Relaxed structures: P63/mmc Zr(10-10) on Pnma YCrO3(110)

3 cells of Zr(10-10) on 1 of YCrO3(110), with [0001] along [001]; the film is strained by +1.7% and −3.8% in the plane and +1.2% along its normal. The learned potential PET-MAD placed the film on the substrate, for up to three pairs of terminations. DFT then relaxed up to 6 Å on each side of the interface, with the rest of the substrate held and the rest of the film rigid, and the same atoms of each slab alone.

The slab of Pnma YCrO3(110) alone (18 Cr, 54 O and 18 Y atoms), relaxed in r2SCAN+rVV10:
90
Lattice="5.2268 0 0 0 9.3357 0 0 0 33.6" pbc="T T F"
O 2.078 7.225 6.659
Y 0.064 6.874 7.127
O 4.452 8.883 7.063
O 4.149 4.808 7.194
Cr 2.823 8.339 7.867
Cr 0.113 3.844 8.132
O 1.427 2.614 8.332
Y 0.035 0.773 8.699
O 0.78 5.459 8.882
O 3.078 0.525 9.12
O 3.722 7.095 9.083
O 1.074 8.145 9.077
Y 2.896 5.063 9.162
O 4.172 3.048 9.443
Cr 2.528 2.13 10.057
Cr 0.091 6.798 10.165
O 0.974 1.17 10.766
Y 2.527 8.548 10.932
O 2.039 3.777 10.975
O 4.239 5.434 11.197
O 1.613 6.509 11.33
O 4.68 8.199 11.402
Y 5.113 3.379 11.54
O 3.603 1.457 11.694
Cr 0 0.481 12.345
Cr 2.613 5.148 12.345
O 1.606 8.839 12.987
Y 0.095 6.888 13.154
O 0.557 2.113 13.3
O 3.621 3.832 13.447
O 1.008 4.828 13.47
O 3.171 6.548 13.617
Y 2.709 1.773 13.763
O 4.219 9.158 13.93
Cr 0 3.512 14.572
Cr 2.613 8.18 14.572
O 1.008 7.203 15.214
Y 2.518 5.252 15.382
O 2.056 0.477 15.528
O 4.219 2.196 15.675
O 1.606 3.192 15.697
O 4.67 4.912 15.844
Y 5.132 0.137 15.99
O 3.621 7.522 16.157
Cr 2.613 1.876 16.799
Cr 0 6.544 16.799
O 1.606 5.567 17.441
Y 0.095 3.616 17.609
O 0.557 8.176 17.755
O 3.621 0.56 17.902
O 1.008 1.556 17.924
O 3.171 3.276 18.071
Y 2.709 7.837 18.217
O 4.219 5.886 18.385
Cr 0 0.24 19.026
Cr 2.613 4.908 19.026
O 1.008 3.931 19.668
Y 2.518 1.98 19.836
O 2.056 6.54 19.982
O 4.219 8.26 20.129
O 1.606 9.256 20.151
O 4.67 1.64 20.298
Y 5.132 6.201 20.444
O 3.621 4.25 20.612
Cr 0.001 3.27 21.241
Cr 2.616 7.941 21.28
O 1.611 2.272 21.899
Y 0.095 0.367 22.051
O 0.536 4.9 22.205
O 3.615 6.597 22.306
O 0.99 7.643 22.419
O 3.185 9.297 22.602
Y 2.694 4.549 22.653
O 4.238 2.605 22.804
Cr 5.166 6.286 23.448
Cr 2.687 1.64 23.522
O 1.028 0.687 24.184
O 2.094 3.245 24.392
Y 2.374 8.024 24.403
O 4.17 4.97 24.536
O 1.565 5.948 24.508
O 4.498 7.644 24.761
Y 5.196 2.991 24.85
O 3.771 1.158 25.11
Cr 5.163 9.225 25.471
Cr 2.474 4.748 25.697
O 1.169 8.187 26.346
O 0.833 4.202 26.518
Y 0.008 6.186 26.496
O 3.187 5.858 26.947

The strained slab of P63/mmc Zr(10-10) alone (30 Zr atoms), relaxed in r2SCAN+rVV10:
30
Lattice="5.2268 0 0 0 9.3357 0 0 0 25.6" pbc="T T F"
Zr 3.008 4.391 6.75
Zr 3.013 1.281 6.753
Zr 3.018 7.503 6.755
Zr 0.405 2.838 7.733
Zr 0.403 5.949 7.732
Zr 0.401 9.062 7.733
Zr 3.018 2.839 9.443
Zr 3.017 5.95 9.443
Zr 3.015 9.062 9.445
Zr 0.402 1.284 10.539
Zr 0.403 4.395 10.539
Zr 0.402 7.506 10.539
Zr 3.018 1.278 12.298
Zr 3.018 4.39 12.298
Zr 3.018 7.502 12.298
Zr 0.405 2.839 13.328
Zr 0.405 5.951 13.328
Zr 0.405 9.063 13.328
Zr 3.014 2.835 15.116
Zr 3.014 5.947 15.116
Zr 3.014 9.058 15.116
Zr 0.403 1.279 16.141
Zr 0.403 4.391 16.141
Zr 0.403 7.503 16.141
Zr 3.018 1.269 17.86
Zr 3.018 4.381 17.86
Zr 3.018 7.493 17.86
Zr 0.402 2.834 18.855
Zr 0.402 5.946 18.855
Zr 0.402 9.058 18.855

The interface (18 Cr, 54 O, 18 Y and 30 Zr atoms), relaxed in r2SCAN+rVV10:
120
Lattice="5.2268 0 0 0 9.3357 0 0 0 48" pbc="T T F"
O 2.012 0.213 7.308
Y 2.701 2.311 7.276
O 4.929 2.244 7.391
O 3.347 4.389 7.75
Cr 5.004 3.826 8.464
Cr 2.569 8.397 8.563
O 1.651 2.712 9.112
Y 0.214 0.904 9.201
O 0.524 5.33 9.249
O 3.489 7.09 9.47
O 0.995 8.165 9.583
O 3.304 0.484 9.672
Y 2.624 5.008 9.754
O 4.256 3.02 10.048
Cr 5.185 6.779 10.456
Cr 2.661 2.093 10.703
O 1.068 1.116 11.277
Y 2.512 8.466 11.472
O 2.072 3.731 11.599
O 4.188 5.478 11.668
O 1.552 6.435 11.718
O 4.674 8.172 11.872
Y 5.143 3.454 12.053
O 3.653 1.46 12.244
Cr 0 0.481 12.837
Cr 2.613 5.148 12.837
O 1.606 8.839 13.479
Y 0.095 6.888 13.646
O 0.557 2.113 13.793
O 3.621 3.832 13.939
O 1.008 4.828 13.962
O 3.171 6.548 14.109
Y 2.709 1.773 14.255
O 4.219 9.158 14.422
Cr 0 3.512 15.064
Cr 2.613 8.18 15.064
O 1.008 7.203 15.706
Y 2.518 5.252 15.874
O 2.056 0.477 16.02
O 4.219 2.196 16.167
O 1.606 3.192 16.189
O 4.67 4.912 16.336
Y 5.132 0.137 16.482
O 3.621 7.522 16.649
Cr 2.613 1.876 17.291
Cr 0 6.544 17.291
O 1.606 5.567 17.933
Y 0.095 3.616 18.101
O 0.557 8.176 18.247
O 3.621 0.56 18.394
O 1.008 1.556 18.416
O 3.171 3.276 18.563
Y 2.709 7.837 18.709
O 4.219 5.886 18.877
Cr 0 0.24 19.518
Cr 2.613 4.908 19.518
O 1.008 3.931 20.16
Y 2.518 1.98 20.328
O 2.056 6.54 20.474
O 4.219 8.26 20.621
O 1.606 9.256 20.643
O 4.67 1.64 20.79
Y 5.132 6.201 20.936
O 3.621 4.25 21.104
Cr 5.223 3.283 21.709
Cr 2.606 7.923 21.752
O 1.579 2.333 22.372
Y 0.09 0.32 22.52
O 0.551 4.882 22.787
O 3.614 6.64 22.883
O 1.013 7.623 22.924
O 3.167 9.306 22.962
O 4.192 2.592 23.221
Y 2.727 4.567 23.19
Cr 2.615 1.609 23.857
Cr 5.197 6.327 24.079
O 1.038 0.689 24.546
Y 2.488 8.092 24.82
O 4.142 4.963 24.934
O 2.185 3.15 25.047
Y 0.009 3.064 25.073
O 3.62 0.875 25.317
O 1.495 6.089 25.313
O 4.608 7.603 25.472
Cr 5.108 0.026 26.127
Cr 2.803 5.201 26.467
Y 2.5 1.703 26.988
O 0.215 1.904 27.008
O 1.54 8.688 27.043
Zr 0.319 6.626 27.442
O 4.349 4.888 27.639
Zr 0.174 3.412 28.689
Zr 0.084 0.322 28.757
Zr 2.766 8.22 28.878
Zr 2.837 5.175 29.366
Zr 2.95 1.927 29.994
Zr 0.367 7.327 30.837
Zr 0.396 1.369 31.533
Zr 0.446 4.453 31.497
Zr 3.069 9.099 32.226
Zr 2.942 6.107 32.407
Zr 2.978 2.945 32.562
Zr 0.352 2.973 34.197
Zr 0.352 6.085 34.197
Zr 0.352 9.196 34.197
Zr 2.966 1.422 35.227
Zr 2.966 4.534 35.227
Zr 2.966 7.646 35.227
Zr 0.348 1.417 37.014
Zr 0.348 4.529 37.014
Zr 0.348 7.641 37.014
Zr 2.964 2.973 38.04
Zr 2.964 6.085 38.04
Zr 2.964 9.197 38.04
Zr 0.352 2.963 39.759
Zr 0.352 6.075 39.759
Zr 0.352 9.187 39.759
Zr 2.963 1.416 40.754
Zr 2.963 4.528 40.754
Zr 2.963 7.64 40.754

The slab of Pnma YCrO3(110) alone (18 Cr, 54 O and 18 Y atoms), relaxed in r2SCAN+rVV10:
90
Lattice="5.2268 0 0 0 9.3357 0 0 0 33.6" pbc="T T F"
O 2.012 0.213 6.811
Y 2.701 2.311 6.779
O 4.929 2.244 6.894
O 3.347 4.389 7.253
Cr 5.004 3.826 7.967
Cr 2.569 8.397 8.066
O 1.651 2.712 8.615
Y 0.214 0.904 8.704
O 0.524 5.33 8.753
O 3.489 7.09 8.973
O 0.995 8.165 9.086
O 3.304 0.484 9.176
Y 2.624 5.008 9.257
O 4.256 3.02 9.552
Cr 5.185 6.779 9.96
Cr 2.661 2.093 10.207
O 1.068 1.116 10.78
Y 2.512 8.466 10.975
O 2.072 3.731 11.102
O 4.188 5.478 11.171
O 1.552 6.435 11.221
O 4.674 8.172 11.375
Y 5.143 3.454 11.556
O 3.653 1.46 11.747
Cr 0 0.481 12.34
Cr 2.613 5.148 12.34
O 1.606 8.839 12.982
Y 0.095 6.888 13.15
O 0.557 2.113 13.296
O 3.621 3.832 13.443
O 1.008 4.828 13.465
O 3.171 6.548 13.612
Y 2.709 1.773 13.758
O 4.219 9.158 13.926
Cr 0 3.512 14.568
Cr 2.613 8.18 14.568
O 1.008 7.203 15.209
Y 2.518 5.252 15.377
O 2.056 0.477 15.523
O 4.219 2.196 15.67
O 1.606 3.192 15.692
O 4.67 4.912 15.839
Y 5.132 0.137 15.985
O 3.621 7.522 16.153
Cr 2.613 1.876 16.795
Cr 0 6.544 16.795
O 1.606 5.567 17.436
Y 0.095 3.616 17.604
O 0.557 8.176 17.75
O 3.621 0.56 17.897
O 1.008 1.556 17.919
O 3.171 3.276 18.066
Y 2.709 7.837 18.212
O 4.219 5.886 18.38
Cr 0 0.24 19.022
Cr 2.613 4.908 19.022
O 1.008 3.931 19.663
Y 2.518 1.98 19.831
O 2.056 6.54 19.977
O 4.219 8.26 20.124
O 1.606 9.256 20.146
O 4.67 1.64 20.293
Y 5.132 6.201 20.439
O 3.621 4.25 20.607
Cr 5.22 3.276 21.251
Cr 2.615 7.934 21.255
O 1.59 2.3 21.883
Y 0.084 0.311 22.028
O 0.541 4.902 22.2
O 3.665 6.643 22.348
O 1.025 7.615 22.382
O 3.154 0.016 22.502
Y 2.691 4.609 22.626
O 4.187 2.614 22.818
Cr 2.607 1.637 23.42
Cr 0.053 6.306 23.549
O 0.988 0.731 24.071
Y 2.605 8 24.304
O 1.988 3.266 24.473
O 4.221 4.915 24.508
O 1.744 5.942 24.485
O 4.736 7.71 24.774
Y 5.036 2.84 24.915
O 3.664 0.961 24.984
Cr 2.722 4.634 25.542
Cr 0.193 9.283 25.588
O 1.83 8.648 26.29
O 0.48 1.575 26.671
O 3.445 3.379 26.674
Y 2.575 1.364 26.811
